Relaxed crystal structures

GaSiS (R-3m), relaxed in r2SCAN+D4:
{"group": "R-3m", "cell": {"a": 3.699, "c": 32.394}, "sites": [["Ga", "6c", 0, 0, 0.2467], ["Si", "6c", 0, 0, 0.3204], ["S", "6c", 0, 0, 0.1175]]}

AlSiS (R-3m), relaxed in r2SCAN+D4:
{"group": "R-3m", "cell": {"a": 3.695, "c": 32.655}, "sites": [["Al", "6c", 0, 0, 0.246], ["Si", "6c", 0, 0, 0.3202], ["S", "6c", 0, 0, 0.1167]]}

AlSi2S (P-3m1), relaxed in r2SCAN+D4:
{"group": "P-3m1", "cell": {"a": 3.738, "c": 13.973}, "sites": [["Si", "2c", 0, 0, 0.0839], ["Si", "2d", "1/3", "2/3", 0.1433], ["Al", "2d", "1/3", "2/3", 0.3169], ["S", "2d", "1/3", "2/3", 0.6162]]}

Si3C2S2 (P-4m2), relaxed in r2SCAN+D4:
{"group": "P-4m2", "cell": {"a": 3.184, "c": 10.024}, "sites": [["Si", "1a", 0, 0, 0], ["C", "2g", 0, 0.5, 0.1058], ["Si", "2f", 0.5, 0.5, 0.2126], ["S", "2g", 0, 0.5, 0.6496]]}

Si2CS2 (I-4m2), relaxed in r2SCAN+D4:
{"group": "I-4m2", "cell": {"a": 3.231, "c": 15.699}, "sites": [["C", "2a", 0, 0, 0], ["Si", "4f", 0, 0.5, 0.0677], ["S", "4e", 0, 0, 0.3452]]}

Si3C2S2 (P-4m2), relaxed in r2SCAN+rVV10:
{"group": "P-4m2", "cell": {"a": 3.187, "c": 9.989}, "sites": [["Si", "1a", 0, 0, 0], ["C", "2g", 0, 0.5, 0.1063], ["Si", "2f", 0.5, 0.5, 0.2136], ["S", "2g", 0, 0.5, 0.6479]]}

Si3C2S2 (P42/nmc), relaxed in r2SCAN+D4:
{"group": "P4_2/nmc", "origin": 1, "cell": {"a": 3.185, "c": 19.986}, "sites": [["Si", "2a", 0, 0, 0], ["C", "4d", 0, 0.5, 0.053], ["Si", "4c", 0, 0, 0.3934], ["S", "4d", 0, 0.5, 0.3243]]}

Si3C2S2 (P-4m2), relaxed in r2SCAN+D4:
{"group": "P-4m2", "cell": {"a": 3.186, "c": 19.969}, "sites": [["Si", "1a", 0, 0, 0], ["C", "2g", 0, 0.5, 0.0531], ["Si", "2f", 0.5, 0.5, 0.1061], ["C", "2g", 0, 0.5, 0.8408], ["Si", "2e", 0, 0, 0.2128], ["S", "2g", 0, 0.5, 0.282], ["S", "2g", 0, 0.5, 0.5694], ["Si", "1c", 0.5, 0.5, 0.5]]}
